Relaxed surfaces of RbWO3 (Pm-3m)

Miller indices refer to the conventional cell with roughly a = 4.0 Å. A slab's termination, or an adsorbate's site, needn't be the most stable one. Unless it was free, the lattice is the bulk crystal's, which may come from another functional.

A (100) slab (9 O, 3 Rb and 3 W atoms), relaxed in r2SCAN with the first 5 atoms held:
15
Lattice="3.9677 0 0 0 3.9677 0 0 0 25.8194" pbc="T T F"
Rb 0 0 11.918
O 1.984 1.984 11.918
O 1.984 0 13.902
O 0 1.984 13.902
W 1.984 1.984 13.902
Rb 0 0 7.712
O 1.984 1.984 8.076
O 1.984 0 9.928
O 0 1.984 9.928
W 1.984 1.984 9.892
Rb 0 0 15.909
O 1.984 1.984 15.919
W 1.984 1.984 17.784
O 1.984 0 17.959
O 0 1.984 17.959

A (210) slab (36 O, 12 Rb and 12 W atoms, net moment 1.4 μB), relaxed in r2SCAN with the first 24 atoms held:
60
Lattice="7.9355 0 0 0 8.8722 0 0 0 26.5466" pbc="T T F"
Rb 0 1.774 11.499
Rb 3.968 1.774 11.499
O 1.984 6.211 11.499
O 5.952 6.211 11.499
O 1.984 0 12.386
O 5.952 0 12.386
O 0 4.436 12.386
W 1.984 4.436 12.386
O 3.968 4.436 12.386
W 5.952 4.436 12.386
O 1.984 2.662 13.273
O 5.952 2.662 13.273
Rb 0 7.098 13.273
Rb 3.968 7.098 13.273
O 0 0.887 14.161
W 1.984 0.887 14.161
O 3.968 0.887 14.161
W 5.952 0.887 14.161
O 1.984 5.323 14.161
O 5.952 5.323 14.161
Rb 0 3.549 15.048
Rb 3.968 3.549 15.048
O 1.984 7.985 15.048
O 5.952 7.985 15.048
O 1.934 3.51 7.433
Rb 0.028 8.712 7.648
Rb 3.933 5.567 8.386
O 7.808 2.564 8.813
W 2.095 2.635 8.946
O 4.041 2.669 8.866
O 6.021 7.136 8.927
O 1.929 7.197 8.92
W 5.965 2.507 9.107
Rb 0.05 5.332 9.339
O 5.885 0.768 9.553
O 1.988 0.872 9.573
O 1.993 3.629 10.527
O 5.941 3.679 10.529
W 5.926 7.837 10.577
W 1.992 7.896 10.57
O 3.97 7.918 10.611
O 7.929 7.975 10.625
O 3.961 6.221 15.921
O 0.002 6.277 15.936
O 1.973 1.645 16.017
O 5.96 1.694 16.02
W 5.959 6.299 15.977
W 1.958 6.359 15.969
O 5.956 4.451 16.973
O 1.917 4.556 16.994
Rb 4.018 8.864 17.208
W 1.997 2.816 17.439
W 6.062 2.688 17.601
O 5.897 6.998 17.626
O 2.054 7.059 17.62
O 0.073 2.654 17.681
O 3.84 2.759 17.734
Rb 7.9 8.629 18.161
Rb 3.995 5.484 18.899
O 5.902 1.813 19.114

A (310) slab (27 O, 9 Rb and 9 W atoms, net moment 0.4 μB), relaxed in r2SCAN with the first 18 atoms held:
45
Lattice="3.9677 0 0 0 12.5471 0 0 0 27.1924" pbc="T T F"
Rb 0 1.255 11.714
O 0 7.528 11.714
W 1.984 7.528 11.714
O 1.984 5.646 12.341
O 1.984 11.92 12.341
O 0 3.764 12.969
W 1.984 3.764 12.969
Rb 0 10.038 12.969
O 1.984 1.882 13.596
O 1.984 8.156 13.596
O 0 0 14.224
W 1.984 0 14.224
Rb 0 6.274 14.224
O 1.984 4.391 14.851
O 1.984 10.665 14.851
Rb 0 2.509 15.478
O 0 8.783 15.478
W 1.984 8.783 15.478
Rb 0 12.388 7.727
O 1.984 3.235 7.791
O 1.984 10.646 8.684
Rb 0 8.628 8.896
O 0 2.353 9.306
W 1.984 2.395 9.32
O 1.984 0.549 9.635
Rb 0 5.142 10.033
O 1.984 7.017 9.961
W 1.984 11.18 10.436
O 0 11.242 10.455
O 1.984 3.238 11.006
O 1.984 9.409 11.127
O 1.984 0.663 16.124
O 1.984 6.963 16.202
Rb 0 11.307 16.533
O 0 5.025 16.758
W 1.984 5.063 16.896
O 1.984 3.088 17.476
O 1.984 9.609 17.58
W 1.984 1.251 17.902
O 0 1.233 17.977
O 1.984 5.622 18.544
Rb 0 7.598 18.571
W 1.984 10.885 18.979
O 0 10.789 19.136
O 1.984 0.163 19.499

A (110) slab (12 O, 4 Rb and 4 W atoms), relaxed in r2SCAN with the first 8 atoms held:
20
Lattice="3.9677 0 0 0 5.6112 0 0 0 27.1225" pbc="T T F"
Rb 0 0 12.158
O 0 2.806 12.158
W 1.984 2.806 12.158
O 1.984 1.403 13.561
O 1.984 4.208 13.561
O 0 0 14.964
W 1.984 0 14.964
Rb 0 2.806 14.964
O 1.984 0.44 7.777
Rb 0 2.708 8.501
W 1.984 0.026 9.493
O 0 5.574 9.473
O 1.984 4.085 10.59
O 1.984 1.445 10.682
O 1.984 4.25 16.441
O 1.984 1.28 16.532
O 0 2.768 17.65
W 1.984 2.832 17.629
Rb 0 5.513 18.622
O 1.984 3.245 19.346

A (320) slab (30 O, 10 Rb and 10 W atoms), relaxed in r2SCAN with the first 25 atoms held:
50
Lattice="3.9677 0 0 0 14.3059 0 0 0 28.5552" pbc="T T F"
O 1.984 3.301 11.802
O 0 10.454 11.802
W 1.984 10.454 11.802
O 1.984 6.053 12.352
Rb 0 13.205 12.352
O 0 1.651 12.902
W 1.984 1.651 12.902
O 1.984 8.804 12.902
Rb 0 4.402 13.452
O 1.984 11.555 13.452
O 1.984 0 14.003
O 0 7.153 14.003
W 1.984 7.153 14.003
O 1.984 2.751 14.553
Rb 0 9.904 14.553
O 1.984 5.502 15.103
O 0 12.655 15.103
W 1.984 12.655 15.103
Rb 0 1.1 15.653
O 1.984 8.253 15.653
O 0 3.852 16.203
W 1.984 3.852 16.203
O 1.984 11.005 16.203
Rb 0 6.603 16.754
O 1.984 13.756 16.754
O 1.984 0.294 8.129
Rb 0 2.482 8.694
Rb 0 10.892 8.878
O 1.984 4.565 9.052
O 0 13.79 9.701
W 1.984 13.863 9.736
O 1.984 9.524 10.217
O 1.984 12.133 10.533
W 1.984 4.83 10.804
O 0 4.928 10.797
Rb 0 7.739 10.985
O 1.984 0.702 11.172
W 1.984 9.317 17.19
O 0 9.411 17.331
O 1.984 2.317 17.512
O 1.984 5.01 17.924
W 1.984 0.547 18.246
O 0 0.63 18.296
O 1.984 8.02 18.634
Rb 0 12.081 18.649
W 1.984 6.192 19.362
O 0 6.281 19.377
Rb 0 3.348 19.673
O 1.984 13.95 19.766
O 1.984 5.251 20.832
